Relaxed crystal structures

LaMnO3 (Pnma), relaxed in r2SCAN+rVV10:
{"group": "Pnma", "cell": {"a": 5.513, "b": 7.796, "c": 5.535}, "sites": [["La", "4c", 0.0239, 0.25, 0.9947], ["Mn", "4b", 0, 0, 0.5], ["O", "4c", 0.4904, 0.25, 0.0694], ["O", "8d", 0.2764, 0.037, 0.7247]]}

CaFeO3 (Pnma), relaxed in r2SCAN+rVV10:
{"group": "Pnma", "cell": {"a": 5.301, "b": 7.467, "c": 5.271}, "sites": [["Ca", "4c", 0.0356, 0.25, 0.9936], ["Fe", "4b", 0, 0, 0.5], ["O", "4c", 0.4902, 0.25, 0.0638], ["O", "8d", 0.285, 0.0334, 0.7149]]}

MnPtO3 (Pnma), relaxed in r2SCAN+rVV10:
{"group": "Pnma", "cell": {"a": 5.373, "b": 7.542, "c": 5.223}, "sites": [["Mn", "4c", 0.056, 0.25, 0.9861], ["Pt", "4b", 0, 0, 0.5], ["O", "4c", 0.4236, 0.25, 0.1359], ["O", "8d", 0.3145, 0.0747, 0.6815]]}

NiMnO3 (P212121), relaxed in r2SCAN+rVV10:
{"group": "P2_12_12_1", "cell": {"a": 4.893, "b": 5.139, "c": 7.141}, "sites": [["Ni", "4a", 0.2472, 0.0721, 0.3027], ["Mn", "4a", 0.2479, 0.49, 0.0017], ["O", "4a", 0.0626, 0.1956, 0.9341], ["O", "4a", 0.0749, 0.1852, 0.5628], ["O", "4a", 0.122, 0.4398, 0.2498]]}

FeVO3 (C2/m), relaxed in r2SCAN+rVV10:
{"group": "C2/m", "cell": {"a": 11.084, "b": 2.934, "c": 6.421, "beta": 104.76}, "sites": [["Fe", "4i", 0.1387, 0, 0.8246], ["V", "4i", 0.3521, 0, 0.6775], ["O", "4i", 0.2006, 0, 0.1466], ["O", "4i", 0.1573, 0, 0.5251], ["O", "4i", 0.4854, 0, 0.2147]]}

NiMnO3 (Cmcm), relaxed in r2SCAN+rVV10:
{"group": "Cmcm", "cell": {"a": 2.809, "b": 9.287, "c": 6.942}, "sites": [["Ni", "4c", 0, 0.2735, 0.25], ["Mn", "4a", 0, 0, 0], ["O", "4c", 0, 0.9174, 0.25], ["O", "8f", 0, 0.6305, 0.4433]]}

FeVO3 (P63/mmc), relaxed in r2SCAN+rVV10:
{"group": "P6_3/mmc", "cell": {"a": 3.172, "c": 11.862}, "sites": [["Fe", "2a", 0, 0, 0], ["V", "2c", "1/3", "2/3", 0.25], ["O", "2b", 0, 0, 0.25], ["O", "4f", "1/3", "2/3", 0.0855]]}

FeVO3 (P63/mmc), relaxed in r2SCAN:
{"group": "P6_3/mmc", "cell": {"a": 3.182, "c": 11.891}, "sites": [["Fe", "2a", 0, 0, 0], ["V", "2c", "1/3", "2/3", 0.25], ["O", "2b", 0, 0, 0.25], ["O", "4f", "1/3", "2/3", 0.0853]]}

NiMnO3 (Cmcm), relaxed in r2SCAN+rVV10:
{"group": "Cmcm", "cell": {"a": 3.048, "b": 5.672, "c": 11.287}, "sites": [["Ni", "4a", 0, 0, 0], ["Mn", "4c", 0, 0.3514, 0.25], ["O", "4c", 0, 0.0274, 0.25], ["O", "8f", 0, 0.3501, 0.0828]]}

BaFeO3 (Pm-3m), relaxed in r2SCAN+rVV10:
{"group": "Pm-3m", "cell": {"a": 3.925}, "sites": [["Ba", "1a", 0, 0, 0], ["Fe", "1b", 0.5, 0.5, 0.5], ["O", "3c", 0, 0.5, 0.5]]}

FeVO3 (R3c), relaxed in r2SCAN+rVV10:
{"group": "R3c", "cell": {"a": 4.982, "c": 13.776}, "sites": [["Fe", "6a", 0, 0, 0.356], ["V", "6a", 0, 0, 0.1513], ["O", "18b", 0.3021, 0.9809, 0.2462]]}
